Relaxed structures from a DFT study of a vacancy of O at the 180° domain wall on (010) in polar orthorhombic (Pca21) HfO2

They can include metastable forms and reference structures, such as a clean host or a free molecule. Learned potentials proposed many of the starting structures, and made any amorphous part.

The defect with the wall at one place (Hf56O111, charge +2), relaxed in r2SCAN+rVV10:
167
Lattice="5.0433 5.2312 0 -5.0433 5.2312 0 0.0001 0.0002 35.0619" pbc="T T T"
O -1.248 1.374 0.226
O -3.77 6.483 0.227
O 1.273 6.483 0.227
O -1.248 6.605 0.226
Hf 0.049 2.802 1.126
Hf -2.472 5.058 1.127
Hf 2.571 5.058 1.126
Hf 0.049 8.033 1.125
O -3.128 3.294 2.106
O 1.916 3.294 2.104
O -0.604 4.569 2.105
O -0.604 9.801 2.104
O -0.585 1.965 2.885
O -3.105 5.9 2.885
O 1.938 5.901 2.884
O -0.586 7.196 2.883
Hf 0.068 0.188 3.799
Hf 0.068 5.422 3.8
Hf -2.452 7.679 3.8
Hf 2.59 7.679 3.802
O -1.214 3.87 4.791
O -3.734 4.002 4.792
O 1.308 4.003 4.787
O -1.212 9.1 4.786
O -1.187 1.246 5.215
O 1.334 1.395 5.211
O -1.188 6.474 5.216
O 1.332 6.632 5.212
Hf 0.061 2.797 6.109
Hf -2.47 5.077 6.113
Hf 2.578 5.074 6.116
Hf 0.052 8.032 6.117
O 1.887 3.325 7.137
O -0.641 9.785 7.144
O -3.178 3.341 7.163
O -0.655 4.536 7.152
O -0.594 1.958 7.881
O -3.123 5.927 7.879
O 1.904 5.934 7.863
O -0.613 7.192 7.878
Hf 0.092 0.176 8.793
Hf 0.063 5.421 8.777
Hf -2.456 7.692 8.796
Hf 2.622 7.691 8.778
O 1.292 4.024 9.775
O -1.205 9.086 9.824
O -1.236 3.866 9.861
O -3.717 4.045 9.88
O 3.885 6.424 10.202
O -1.16 6.455 10.228
O -3.681 6.641 10.245
O 1.373 6.663 10.207
Hf 0.046 2.781 11.123
Hf 2.546 5.085 11.1
Hf 0.092 8.011 11.078
Hf -2.437 5.111 11.195
O 1.788 3.367 12.11
O -3.298 3.468 12.324
O -0.716 4.469 12.268
O -0.875 9.549 12.312
O -0.673 1.821 12.793
O -0.486 7.058 12.804
O 1.929 5.931 12.872
O -3.139 6.095 13.006
Hf -2.142 7.895 13.597
Hf -4.901 5.304 13.735
Hf -2.351 2.465 13.802
Hf 0.144 5.342 13.873
O 1.469 3.907 14.817
O -1.067 3.746 14.902
O -1.019 9.05 14.88
O -3.595 4.222 14.964
O -1.281 6.45 15.157
O 1.472 6.653 15.219
O -0.772 1.16 15.254
Hf 2.755 5.057 16.237
Hf 0.196 2.798 16.331
Hf -2.236 4.984 16.315
Hf 0.199 8.026 16.269
O -3.055 3.288 17.245
O 2.021 3.306 17.151
O -0.481 4.474 17.232
O -0.575 9.704 17.259
O -3.237 6.033 17.691
O -0.594 7.055 17.848
O -0.614 1.895 17.915
O 1.967 5.907 17.89
Hf 0.128 0.16 18.938
Hf -2.356 7.678 18.917
Hf 0.182 5.394 18.982
Hf 2.665 7.653 18.967
O -1.087 3.825 19.845
O -3.612 4.017 19.839
O 1.444 3.986 19.84
O -1.092 9.044 19.856
O -1.128 6.455 20.244
O -3.63 6.605 20.202
O -1.121 1.211 20.282
O 1.392 6.595 20.277
Hf 0.16 2.769 21.266
Hf -2.365 5.045 21.265
Hf 2.678 5.032 21.284
Hf 0.149 8.018 21.279
O -3.035 3.268 22.169
O 2.007 3.259 22.174
O -0.505 4.553 22.165
O -0.516 9.783 22.184
O -0.554 1.933 22.947
O -3.087 5.899 22.933
O -0.561 7.155 22.941
O 1.969 5.891 22.951
Hf 0.096 5.398 23.944
Hf -2.428 7.655 23.95
Hf 2.617 7.658 23.945
Hf 0.094 0.173 23.951
O 1.308 3.848 24.828
O -1.214 3.98 24.825
O 3.829 3.979 24.827
O 1.309 9.082 24.826
O -1.187 1.246 25.289
O -1.186 6.474 25.285
O -3.707 6.585 25.287
O 1.334 6.586 25.285
Hf 0.037 2.792 26.237
Hf -2.483 5.04 26.239
Hf 2.558 5.042 26.238
Hf 0.038 8.023 26.236
O -1.842 3.269 27.161
O -4.364 4.566 27.16
O 0.677 4.567 27.161
O -1.843 8.5 27.161
O 0.678 1.941 27.944
O -1.845 5.897 27.944
O 3.198 5.897 27.944
O 0.678 7.172 27.944
Hf 0.017 0.172 28.912
Hf 0.018 5.404 28.913
Hf -2.504 7.668 28.913
Hf 2.539 7.667 28.914
O 1.276 3.857 29.839
O -1.247 3.986 29.839
O 3.797 3.986 29.839
O 1.276 9.088 29.839
O -1.241 1.368 30.276
O -3.764 6.475 30.276
O 1.28 6.476 30.276
O -1.241 6.6 30.276
Hf 0.009 2.794 31.219
Hf -2.513 5.053 31.22
Hf 2.531 5.053 31.22
Hf 0.009 8.025 31.219
O -1.863 3.28 32.17
O -4.386 4.568 32.17
O 0.658 4.569 32.17
O -1.863 8.512 32.17
O 0.658 1.955 32.954
O -1.865 5.896 32.954
O 3.179 5.896 32.954
O 0.658 7.186 32.954
Hf 0.008 0.185 33.894
Hf 0.008 5.416 33.894
Hf -2.513 7.669 33.895
Hf 2.53 7.669 33.895
O -1.222 3.872 34.83
O -3.742 3.984 34.829
O 1.301 3.984 34.829
O -1.222 9.104 34.829
